Relaxed surfaces of Pt3Ni2Ag2 (I4/mmm)

Miller indices refer to the conventional cell with roughly a = 2.8 Å, c = 26.6 Å. A slab's termination, or an adsorbate's site, needn't be the most stable one. Unless it was free, the lattice is the bulk crystal's, which may come from another functional.

A (001) slab with H added as an adsorbate (Ag20HNi20Pt30), relaxed in r2SCAN with the first 35 atoms held:
71
Lattice="2.7634 5.5269 0 -5.5269 2.7634 0 0 0 38.8828" pbc="T T F"
Ag -1.382 1.382 5.965
Ag -4.145 4.145 5.965
Ag -1.382 4.145 5.965
Ag 1.382 4.145 5.965
Ag -1.382 6.909 5.965
Pt 0 0 8.068
Pt -2.763 2.763 8.068
Pt 0 2.763 8.068
Pt -2.763 5.527 8.068
Pt 0 5.527 8.068
Ni -1.382 1.382 9.767
Ni -4.145 4.145 9.767
Ni -1.382 4.145 9.767
Ni 1.382 4.145 9.767
Ni -1.382 6.909 9.767
Pt 0 0 11.519
Pt -2.763 2.763 11.519
Pt 0 2.763 11.519
Pt -2.763 5.527 11.519
Pt 0 5.527 11.519
Ni -1.382 1.382 13.276
Ni -4.145 4.145 13.276
Ni -1.382 4.145 13.276
Ni 1.382 4.145 13.276
Ni -1.382 6.909 13.276
Pt 0 0 14.97
Pt -2.763 2.763 14.97
Pt 0 2.763 14.97
Pt -2.763 5.527 14.97
Pt 0 5.527 14.97
Ag -1.382 1.382 17.102
Ag -4.145 4.145 17.102
Ag -1.382 4.145 17.102
Ag 1.382 4.145 17.102
Ag -1.382 6.909 17.102
Ag 0 0 19.28
Ag -2.763 2.763 19.28
Ag 0 2.763 19.28
Ag -2.764 5.527 19.279
Ag 0 5.526 19.279
Pt -1.38 1.379 21.414
Pt -4.146 4.148 21.414
Pt -1.385 4.147 21.408
Pt 1.382 4.145 21.407
Pt -1.379 6.907 21.408
Ni 0.002 0.009 23.105
Ni -2.763 2.763 23.102
Ni -0.002 2.755 23.105
Ni -2.755 5.523 23.105
Ni -0.008 5.531 23.105
Pt 1.382 4.145 24.844
Pt -1.391 1.388 24.851
Pt -4.136 4.138 24.851
Pt -1.372 4.143 24.877
Pt -1.392 6.911 24.877
Ni -2.763 2.763 26.617
Ni 0.013 2.757 26.618
Ni -2.772 5.54 26.621
Ni 0.009 5.514 26.621
Ni 2.75 5.533 26.618
Pt -1.386 1.376 28.282
Pt -1.38 4.136 28.337
Pt 1.382 4.145 28.346
Pt -4.141 4.151 28.282
Pt -1.383 6.918 28.337
Ag -2.763 2.763 30.409
Ag -2.756 5.525 30.415
Ag -0.008 5.529 30.415
Ag -0.002 0.002 30.46
Ag 0.002 2.761 30.46
H 0 1.382 31.62

A (001) slab with H added as an adsorbate (Ag20HNi20Pt30, net moment 0.1 μB), relaxed in r2SCAN with the first 35 atoms held:
71
Lattice="2.7634 5.5269 0 -5.5269 2.7634 0 0 0 38.8828" pbc="T T F"
Ag -1.382 1.382 5.965
Ag -4.145 4.145 5.965
Ag -1.382 4.145 5.965
Ag 1.382 4.145 5.965
Ag -1.382 6.909 5.965
Pt 0 0 8.068
Pt -2.763 2.763 8.068
Pt 0 2.763 8.068
Pt -2.763 5.527 8.068
Pt 0 5.527 8.068
Ni -1.382 1.382 9.767
Ni -4.145 4.145 9.767
Ni -1.382 4.145 9.767
Ni 1.382 4.145 9.767
Ni -1.382 6.909 9.767
Pt 0 0 11.519
Pt -2.763 2.763 11.519
Pt 0 2.763 11.519
Pt -2.763 5.527 11.519
Pt 0 5.527 11.519
Ni -1.382 1.382 13.276
Ni -4.145 4.145 13.276
Ni -1.382 4.145 13.276
Ni 1.382 4.145 13.276
Ni -1.382 6.909 13.276
Pt 0 0 14.97
Pt -2.763 2.763 14.97
Pt 0 2.763 14.97
Pt -2.763 5.527 14.97
Pt 0 5.527 14.97
Ag -1.382 1.382 17.102
Ag -4.145 4.145 17.102
Ag -1.382 4.145 17.102
Ag 1.382 4.145 17.102
Ag -1.382 6.909 17.102
Ag -2.763 2.764 19.28
Ag 0.001 2.763 19.28
Ag -2.763 5.527 19.279
Ag -0.001 5.527 19.28
Ag 2.763 5.526 19.28
Pt -1.382 1.382 21.399
Pt -4.143 4.141 21.414
Pt -1.378 4.147 21.414
Pt 1.378 4.143 21.414
Pt -1.384 6.913 21.414
Ni -5.524 2.765 23.105
Ni -2.766 2.762 23.105
Ni -0.001 2.766 23.105
Ni -2.763 5.527 23.1
Ni 0.001 5.524 23.105
Pt -1.382 1.382 24.878
Pt -1.394 4.136 24.856
Pt -4.154 4.157 24.856
Pt 1.394 4.154 24.856
Pt -1.373 6.896 24.856
Ni -5.515 2.758 26.616
Ni -2.775 2.769 26.616
Ni 0.006 2.775 26.616
Ni -2.763 5.527 26.611
Ni -0.006 5.515 26.616
Pt -4.135 4.14 28.309
Pt 1.376 4.135 28.309
Pt -1.376 4.156 28.309
Pt -1.392 6.914 28.309
Pt -1.382 1.382 28.355
H -1.382 1.382 30.062
Ag -2.763 5.527 30.436
Ag -2.791 2.817 30.452
Ag 0.054 2.791 30.452
Ag -0.054 5.499 30.452
Ag -2.736 8.236 30.452

A (001) slab with CO added as an adsorbate (Ag20CNi20OPt30, net moment 0.1 μB), relaxed in r2SCAN with the first 35 atoms held:
72
Lattice="2.7634 5.5269 0 -5.5269 2.7634 0 0 0 38.8828" pbc="T T F"
Ag -1.382 1.382 5.965
Ag -4.145 4.145 5.965
Ag -1.382 4.145 5.965
Ag 1.382 4.145 5.965
Ag -1.382 6.909 5.965
Pt 0 0 8.068
Pt -2.763 2.763 8.068
Pt 0 2.763 8.068
Pt -2.763 5.527 8.068
Pt 0 5.527 8.068
Ni -1.382 1.382 9.767
Ni -4.145 4.145 9.767
Ni -1.382 4.145 9.767
Ni 1.382 4.145 9.767
Ni -1.382 6.909 9.767
Pt 0 0 11.519
Pt -2.763 2.763 11.519
Pt 0 2.763 11.519
Pt -2.763 5.527 11.519
Pt 0 5.527 11.519
Ni -1.382 1.382 13.276
Ni -4.145 4.145 13.276
Ni -1.382 4.145 13.276
Ni 1.382 4.145 13.276
Ni -1.382 6.909 13.276
Pt 0 0 14.97
Pt -2.763 2.763 14.97
Pt 0 2.763 14.97
Pt -2.763 5.527 14.97
Pt 0 5.527 14.97
Ag -1.382 1.382 17.102
Ag -4.145 4.145 17.102
Ag -1.382 4.145 17.102
Ag 1.382 4.145 17.102
Ag -1.382 6.909 17.102
Ag -5.525 2.763 19.277
Ag -2.762 2.763 19.277
Ag 0.002 2.764 19.277
Ag -2.762 5.527 19.277
Ag 0.001 5.527 19.277
Pt -1.377 1.381 21.404
Pt -4.143 4.143 21.404
Pt -1.379 4.145 21.414
Pt 1.385 4.148 21.404
Pt -1.382 6.909 21.404
Ni -5.524 2.763 23.108
Ni -2.756 2.78 23.101
Ni -0.014 2.768 23.101
Ni -2.744 5.522 23.101
Ni -0.002 5.51 23.101
Pt -1.391 1.372 24.857
Pt -1.378 4.145 24.882
Pt 1.395 4.131 24.857
Pt -4.151 4.158 24.857
Pt -1.365 6.918 24.857
Ni -5.523 2.763 26.616
Ni -2.761 2.772 26.614
Ni -0.006 2.761 26.614
Ni -2.75 5.528 26.614
Ni 0.006 5.517 26.614
Pt -1.372 1.372 28.314
Pt -4.15 4.139 28.314
Pt -1.377 4.145 28.299
Pt 1.395 4.15 28.313
Pt -1.382 6.917 28.313
Ag -2.729 2.757 30.4
Ag 0.011 2.791 30.4
Ag -2.764 5.498 30.4
Ag -0.023 5.532 30.4
Ag -5.52 2.763 30.452
C -2.75 8.271 32.535
O -2.752 8.257 33.67

A (001) slab with CO added as an adsorbate (Ag20CNi20OPt30), relaxed in r2SCAN with the first 35 atoms held:
72
Lattice="2.7634 5.5269 0 -5.5269 2.7634 0 0 0 38.8828" pbc="T T F"
Ag -1.382 1.382 5.965
Ag -4.145 4.145 5.965
Ag -1.382 4.145 5.965
Ag 1.382 4.145 5.965
Ag -1.382 6.909 5.965
Pt 0 0 8.068
Pt -2.763 2.763 8.068
Pt 0 2.763 8.068
Pt -2.763 5.527 8.068
Pt 0 5.527 8.068
Ni -1.382 1.382 9.767
Ni -4.145 4.145 9.767
Ni -1.382 4.145 9.767
Ni 1.382 4.145 9.767
Ni -1.382 6.909 9.767
Pt 0 0 11.519
Pt -2.763 2.763 11.519
Pt 0 2.763 11.519
Pt -2.763 5.527 11.519
Pt 0 5.527 11.519
Ni -1.382 1.382 13.276
Ni -4.145 4.145 13.276
Ni -1.382 4.145 13.276
Ni 1.382 4.145 13.276
Ni -1.382 6.909 13.276
Pt 0 0 14.97
Pt -2.763 2.763 14.97
Pt 0 2.763 14.97
Pt -2.763 5.527 14.97
Pt 0 5.527 14.97
Ag -1.382 1.382 17.102
Ag -4.145 4.145 17.102
Ag -1.382 4.145 17.102
Ag 1.382 4.145 17.102
Ag -1.382 6.909 17.102
Ag -2.764 2.763 19.279
Ag 0 2.762 19.28
Ag -2.763 5.526 19.28
Ag 0 5.525 19.279
Ag 2.763 5.525 19.278
Pt -1.385 1.382 21.404
Pt -4.147 4.143 21.411
Pt -1.38 4.144 21.407
Pt 1.382 4.144 21.416
Pt -1.381 6.909 21.41
Ni -2.77 2.757 23.108
Ni 0.013 2.769 23.104
Ni -2.78 5.52 23.103
Ni 0.001 5.518 23.108
Ni -2.756 8.282 23.105
Pt -1.371 1.38 24.855
Pt -4.145 4.139 24.875
Pt -1.392 4.14 24.864
Pt 1.383 4.156 24.876
Pt -1.38 6.893 24.851
Ni -5.517 2.759 26.616
Ni -2.759 2.758 26.621
Ni 0.009 2.774 26.62
Ni -2.78 5.522 26.622
Ni -0.009 5.517 26.621
Pt -1.392 1.381 28.292
Pt -4.149 4.129 28.334
Pt 1.379 4.145 28.329
Pt -1.379 6.896 28.284
Pt -1.385 4.136 28.351
Ag 0.012 2.754 30.417
Ag -2.776 5.527 30.417
Ag 2.755 5.522 30.389
Ag -2.762 2.784 30.469
Ag -0.008 5.498 30.468
C -2.816 1.432 32.209
O -0.072 6.901 33.351

A (001) slab with CO added as an adsorbate (Ag20CNi20OPt30), relaxed in r2SCAN with the first 35 atoms held:
72
Lattice="2.7634 5.5269 0 -5.5269 2.7634 0 0 0 38.8828" pbc="T T F"
Ag -1.382 1.382 5.965
Ag -4.145 4.145 5.965
Ag -1.382 4.145 5.965
Ag 1.382 4.145 5.965
Ag -1.382 6.909 5.965
Pt 0 0 8.068
Pt -2.763 2.763 8.068
Pt 0 2.763 8.068
Pt -2.763 5.527 8.068
Pt 0 5.527 8.068
Ni -1.382 1.382 9.767
Ni -4.145 4.145 9.767
Ni -1.382 4.145 9.767
Ni 1.382 4.145 9.767
Ni -1.382 6.909 9.767
Pt 0 0 11.519
Pt -2.763 2.763 11.519
Pt 0 2.763 11.519
Pt -2.763 5.527 11.519
Pt 0 5.527 11.519
Ni -1.382 1.382 13.276
Ni -4.145 4.145 13.276
Ni -1.382 4.145 13.276
Ni 1.382 4.145 13.276
Ni -1.382 6.909 13.276
Pt 0 0 14.97
Pt -2.763 2.763 14.97
Pt 0 2.763 14.97
Pt -2.763 5.527 14.97
Pt 0 5.527 14.97
Ag -1.382 1.382 17.102
Ag -4.145 4.145 17.102
Ag -1.382 4.145 17.102
Ag 1.382 4.145 17.102
Ag -1.382 6.909 17.102
Ag 0.001 0 19.28
Ag -2.764 2.763 19.28
Ag 0 2.764 19.28
Ag -2.763 5.527 19.279
Ag 0 5.526 19.28
Pt -1.382 1.382 21.411
Pt -4.145 4.148 21.41
Pt -1.384 4.145 21.41
Pt 1.384 4.145 21.41
Pt -1.382 6.906 21.41
Ni -2.76 2.768 23.106
Ni 0.004 2.76 23.106
Ni -2.763 5.527 23.102
Ni -0.004 5.531 23.106
Ni 2.76 5.523 23.106
Pt -1.382 1.382 24.837
Pt -4.14 4.136 24.866
Pt 1.372 4.14 24.866
Pt -1.372 4.15 24.866
Pt -1.387 6.918 24.866
Ni -2.759 2.778 26.62
Ni 0.014 2.759 26.62
Ni -2.763 5.527 26.624
Ni -0.014 5.531 26.62
Ni -2.768 8.276 26.62
Pt -1.382 1.382 28.245
Pt -4.15 4.145 28.339
Pt -1.382 4.14 28.339
Pt 1.382 4.15 28.339
Pt -1.377 6.908 28.339
Ag -2.766 2.77 30.445
Ag 0.007 2.766 30.445
Ag -2.763 5.527 30.426
Ag -0.007 5.524 30.445
Ag -2.761 8.284 30.445
C -1.382 1.382 31.891
O -1.382 1.382 33.048
